Relaxed structures: I41/amd TiO2(101) on Pm-3m BaZrO3(110)

4 cells of TiO2(101) on 3 of BaZrO3(110), with [010] along [1-11]; the film is strained by +0.3% and −4.0% in the plane and +2.2% along its normal. The learned potential PET-MAD placed the film on the substrate, for up to three pairs of terminations. DFT then relaxed up to 6 Å on each side of the interface, with the rest of the substrate held and the rest of the film rigid, and the same atoms of each slab alone.

The interface (21 Ba, 159 O, 48 Ti and 21 Zr atoms), relaxed in r2SCAN+rVV10:
249
Lattice="4.1947 5.9322 0 -8.3894 5.9322 0 0 0 56" pbc="T T F"
O -6.289 4.788 7.411
O -2.095 4.788 7.411
O 2.1 4.788 7.411
Ba 0.002 0.053 8.405
O 0.003 2.798 8.353
Ba -4.193 5.985 8.405
Ba 0.002 5.985 8.405
O -4.192 8.73 8.353
O 0.003 8.73 8.353
Zr -2.096 3.191 8.478
Zr 2.099 3.191 8.478
Zr -2.096 9.123 8.478
O -6.291 7.266 9.799
O -2.097 7.266 9.799
O 2.098 7.266 9.799
O -2.099 4.259 10.125
O 2.096 4.259 10.125
O -2.099 10.191 10.125
O -4.194 5.914 11.408
O 0.001 5.914 11.408
Zr -6.292 5.969 11.409
Zr -2.097 5.969 11.409
Zr 2.097 5.969 11.409
O -4.194 11.846 11.408
Ba -4.194 2.973 11.455
Ba 0.001 2.973 11.455
Ba -4.194 8.905 11.455
O -2.097 1.483 12.907
O -6.292 4.449 12.907
O -2.097 4.449 12.907
O 2.097 4.449 12.907
O -6.292 7.415 12.907
O -2.097 7.415 12.907
Ba 0 0 14.39
O -4.195 2.966 14.39
Zr -2.097 2.966 14.39
O 0 2.966 14.39
Zr 2.097 2.966 14.39
Ba -4.195 5.932 14.39
Ba 0 5.932 14.39
O -4.195 8.898 14.39
Zr -2.097 8.898 14.39
O -2.097 1.483 15.873
O -6.292 4.449 15.873
O -2.097 4.449 15.873
O 2.097 4.449 15.873
O -6.292 7.415 15.873
O -2.097 7.415 15.873
O 0 0 17.356
Ba -4.195 2.966 17.356
Ba 0 2.966 17.356
Zr -6.292 5.932 17.356
O -4.195 5.932 17.356
Zr -2.097 5.932 17.356
O 0 5.932 17.356
Zr 2.097 5.932 17.356
Ba -4.195 8.898 17.356
O -2.097 1.483 18.839
O -6.292 4.449 18.839
O -2.097 4.449 18.839
O 2.097 4.449 18.839
O -6.292 7.415 18.839
O -2.097 7.415 18.839
Ba 0 0 20.322
O -4.195 2.966 20.322
Zr -2.097 2.966 20.322
O 0 2.966 20.322
Zr 2.097 2.966 20.322
Ba -4.195 5.932 20.322
Ba 0 5.932 20.322
O -4.195 8.898 20.322
Zr -2.097 8.898 20.322
O -2.097 1.483 21.805
O -6.292 4.449 21.805
O -2.097 4.449 21.805
O 2.097 4.449 21.805
O -6.292 7.415 21.805
O -2.097 7.415 21.805
O -4.188 5.862 23.246
O 0.001 0.045 23.267
Ba 0.012 2.968 23.295
Zr -6.291 5.937 23.279
Zr -2.102 5.944 23.253
O -0.009 5.932 23.297
Zr 2.106 5.949 23.31
Ba -4.206 8.917 23.276
Ba -0.013 8.904 23.273
O 2.107 4.334 24.633
O -2.176 7.421 24.686
O -2.168 10.303 24.659
O -2.095 4.474 24.945
O -6.171 7.326 24.879
O 2.111 7.323 24.941
O 0.035 2.751 25.94
O 0.009 8.75 25.951
Ba -4.174 5.99 26.118
Zr 2.081 3.075 26.229
Ba -8.277 5.964 26.217
Ba -0.11 6.032 26.164
O -4.226 8.89 26.226
Zr -2.096 8.9 26.175
Zr -2.106 2.997 26.337
O 1.907 4.924 27.3
O -5.966 4.581 27.39
O -2.227 7.256 27.575
O -0.964 4.181 27.77
O -6.86 7.973 28.159
O -1.471 1.627 28.335
O -3.543 3.568 28.357
O -4.389 11.039 28.582
Ti -0.104 2.918 28.794
O -4.502 6.277 28.808
Ti -5.119 4.487 29.025
Ti 2.243 5.663 28.967
Ti -3.036 7.434 29.2
O 0.567 6.84 29.522
O -2.282 9.102 29.52
O 0.916 4.413 29.62
O -4.608 8.511 29.821
Ti -2.979 2.707 29.923
Ti -6.076 7.322 29.885
O -6.461 5.513 30.087
Ti -3.771 10.254 30.088
O -1.379 3.644 30.18
Ti -0.56 5.414 30.187
O -2.193 6.445 30.497
O 0.747 2.049 30.601
O -4.261 3.807 30.694
O 3.02 5.384 30.763
O -2.778 2.298 31.942
O -5.679 7.131 31.934
O -0.386 5.645 31.962
O -3.7 9.929 31.998
Ti 1.143 2.056 32.539
Ti -4.103 3.499 32.606
Ti 3.2 5.066 32.63
O -1.391 8.274 32.594
O 1.764 3.82 32.685
O -3.393 5.271 32.706
Ti -2.037 6.515 32.664
O -0.253 0.852 32.867
O -0.484 3.215 33.323
O -5.618 4.623 33.439
O 1.733 6.077 33.537
O -3.473 7.547 33.504
Ti -1.817 1.925 33.583
Ti 0.281 4.891 33.583
Ti -4.963 6.374 33.583
Ti -2.866 9.34 33.583
O -3.289 2.954 34.291
O -1.191 5.92 34.291
O -6.435 7.403 34.291
O -4.337 10.369 34.291
O -1.504 1.716 35.514
O 0.593 4.682 35.514
O -4.65 6.165 35.514
O -2.553 9.131 35.514
Ti -2.975 2.744 36.219
Ti -0.878 5.71 36.219
Ti -6.121 7.193 36.219
Ti -4.024 10.159 36.219
O -2.283 4.479 36.37
O -7.526 5.962 36.37
O -0.185 7.445 36.37
O -5.429 8.928 36.37
O 0.733 2.347 37.028
O -4.51 3.83 37.028
O 2.831 5.313 37.028
O -2.413 6.796 37.028
Ti -0.671 1.114 37.177
Ti 1.427 4.081 37.177
Ti -3.817 5.564 37.177
Ti -1.72 8.53 37.177
O -2.143 2.144 37.885
O -0.045 5.11 37.885
O -5.289 6.593 37.885
O -3.191 9.559 37.885
O -0.358 0.905 39.108
O 1.739 3.872 39.108
O -3.504 5.354 39.108
O -1.407 8.321 39.108
Ti -1.829 1.934 39.813
Ti 0.268 4.9 39.813
Ti -4.975 6.383 39.813
Ti -2.878 9.349 39.813
O -1.137 3.669 39.964
O -6.38 5.152 39.964
O 0.961 6.635 39.964
O -4.282 8.118 39.964
O -3.364 3.019 40.622
O -1.267 5.986 40.622
O -6.51 7.469 40.622
O -4.413 10.435 40.622
Ti -2.671 4.753 40.771
Ti -7.914 6.236 40.771
Ti -0.574 7.719 40.771
Ti -5.817 9.202 40.771
O -0.997 1.333 41.479
O 1.101 4.3 41.479
O -4.143 5.783 41.479
O -2.045 8.749 41.479
O -2.358 4.544 42.702
O -7.601 6.027 42.702
O -0.261 7.51 42.702
O -5.504 8.993 42.702
Ti -0.683 1.123 43.407
Ti 1.414 4.09 43.407
Ti -3.829 5.573 43.407
Ti -1.732 8.539 43.407
O 0.009 2.858 43.558
O -5.234 4.342 43.558
O 2.107 5.825 43.558
O -3.136 7.308 43.558
O -2.219 2.211 44.203
O -0.121 5.177 44.203
O -5.364 6.66 44.203
O -3.267 9.627 44.203
Ti -1.55 3.964 44.315
Ti -6.794 5.447 44.315
Ti 0.547 6.93 44.315
Ti -4.696 8.413 44.315
O 0.173 0.518 45.062
O 2.271 3.484 45.062
O -2.973 4.967 45.062
O -0.875 7.933 45.062
O -1.181 3.7 46.253
O -6.425 5.183 46.253
O 0.916 6.666 46.253
O -4.327 8.149 46.253
O 1.113 2.077 47.065
O -4.13 3.56 47.065
Ti -2.684 4.761 47.12
O 3.211 5.043 47.065
Ti -7.927 6.244 47.12
O -2.033 6.526 47.065
Ti -0.586 7.727 47.12
Ti -5.83 9.21 47.12
Ti -0.443 3.178 47.8
Ti -5.686 4.661 47.8
Ti 1.655 6.144 47.8
Ti -3.589 7.627 47.8
O -1.027 1.367 48.106
O 1.07 4.333 48.106
O -4.173 5.816 48.106
O -2.076 8.782 48.106
O -1.782 4.127 48.592
O -7.026 5.61 48.592
O 0.315 7.093 48.592
O -4.928 8.576 48.592

The strained slab of I41/amd TiO2(101) alone (96 O and 48 Ti atoms), relaxed in r2SCAN+rVV10:
144
Lattice="4.1947 5.9322 0 -8.3894 5.9322 0 0 0 33.6" pbc="T T F"
O -3.851 3.358 6.696
O -1.754 6.324 6.696
O -6.997 7.807 6.696
O -4.899 10.774 6.696
O -1.459 1.666 7.203
O 0.639 4.632 7.203
O -4.605 6.115 7.203
O -2.507 9.081 7.203
Ti 0.061 2.816 7.484
Ti -5.183 4.299 7.484
Ti 2.158 5.782 7.484
Ti -3.085 7.265 7.484
Ti -2.949 2.719 8.175
O -1.511 3.928 8.22
O -6.755 5.411 8.22
Ti -0.851 5.686 8.175
O 0.586 6.894 8.22
Ti -6.095 7.168 8.175
O -4.657 8.377 8.22
Ti -3.997 10.135 8.175
O 0.79 2.298 9.036
O -4.453 3.78 9.037
O 2.887 5.263 9.036
O -2.356 6.746 9.037
O -2.657 2.514 10.234
O -0.56 5.48 10.234
O -5.803 6.963 10.234
O -3.706 9.929 10.234
Ti 1.162 2.034 10.978
Ti -4.081 3.517 10.978
Ti 3.259 5 10.978
Ti -1.984 6.483 10.979
O -0.279 0.828 11.072
O 1.818 3.794 11.072
O -3.425 5.277 11.072
O -1.328 8.244 11.072
O -0.395 3.136 11.772
O -5.639 4.619 11.772
O 1.702 6.102 11.772
O -3.541 7.585 11.772
Ti -1.808 1.91 11.887
Ti 0.289 4.876 11.887
Ti -4.954 6.359 11.887
Ti -2.857 9.325 11.887
O -3.28 2.939 12.595
O -1.182 5.905 12.595
O -6.426 7.388 12.595
O -4.329 10.355 12.595
O -1.495 1.701 13.818
O 0.602 4.667 13.818
O -4.641 6.15 13.818
O -2.544 9.116 13.818
Ti -2.967 2.729 14.523
Ti -0.869 5.696 14.523
Ti -6.112 7.178 14.523
Ti -4.015 10.145 14.523
O -2.274 4.464 14.675
O -7.517 5.947 14.675
O -0.177 7.431 14.675
O -5.42 8.914 14.675
O 0.742 2.332 15.333
O -4.502 3.815 15.333
O 2.839 5.298 15.333
O -2.404 6.781 15.333
Ti -0.662 1.1 15.481
Ti 1.435 4.066 15.481
Ti -3.808 5.549 15.481
Ti -1.711 8.515 15.481
O -2.134 2.129 16.189
O -0.036 5.095 16.189
O -5.28 6.578 16.189
O -3.183 9.544 16.189
O -0.349 0.891 17.412
O 1.748 3.857 17.412
O -3.495 5.34 17.412
O -1.398 8.306 17.412
Ti -1.82 1.919 18.117
Ti 0.277 4.885 18.117
Ti -4.966 6.368 18.117
Ti -2.869 9.334 18.117
O -1.128 3.654 18.268
O -6.371 5.137 18.268
O 0.97 6.62 18.268
O -4.274 8.103 18.268
O -3.355 3.005 18.926
O -1.258 5.971 18.926
O -6.502 7.454 18.926
O -4.404 10.42 18.926
Ti -2.662 4.738 19.075
Ti -7.905 6.221 19.075
Ti -0.565 7.705 19.075
Ti -5.808 9.188 19.075
O -0.988 1.319 19.783
O 1.11 4.285 19.783
O -4.134 5.768 19.783
O -2.037 8.734 19.783
O -2.349 4.529 21.006
O -7.593 6.012 21.006
O -0.252 7.496 21.006
O -5.495 8.979 21.006
Ti -0.674 1.109 21.711
Ti 1.423 4.075 21.711
Ti -3.82 5.558 21.711
Ti -1.723 8.524 21.711
O 0.018 2.844 21.862
O -5.225 4.327 21.862
O 2.116 5.81 21.862
O -3.128 7.293 21.862
O -2.21 2.196 22.507
O -0.113 5.163 22.507
O -5.356 6.646 22.507
O -3.259 9.612 22.507
Ti -1.541 3.949 22.619
Ti -6.785 5.432 22.619
Ti 0.556 6.915 22.619
Ti -4.688 8.398 22.619
O 0.182 0.503 23.366
O 2.28 3.469 23.366
O -2.964 4.952 23.366
O -0.866 7.918 23.366
O -1.172 3.685 24.557
O -6.416 5.168 24.557
O 0.925 6.651 24.557
O -4.318 8.134 24.557
O 1.122 2.062 25.369
O -4.121 3.545 25.369
Ti -2.675 4.746 25.425
O 3.219 5.028 25.369
Ti -7.918 6.229 25.425
O -2.024 6.512 25.369
Ti -0.578 7.713 25.425
Ti -5.821 9.196 25.425
Ti -0.434 3.163 26.104
Ti -5.678 4.646 26.104
Ti 1.663 6.129 26.104
Ti -3.58 7.612 26.104
O -1.018 1.352 26.41
O 1.079 4.318 26.41
O -4.165 5.801 26.41
O -2.067 8.768 26.41
O -1.773 4.112 26.896
O -7.017 5.596 26.896
O 0.324 7.079 26.896
O -4.92 8.562 26.896
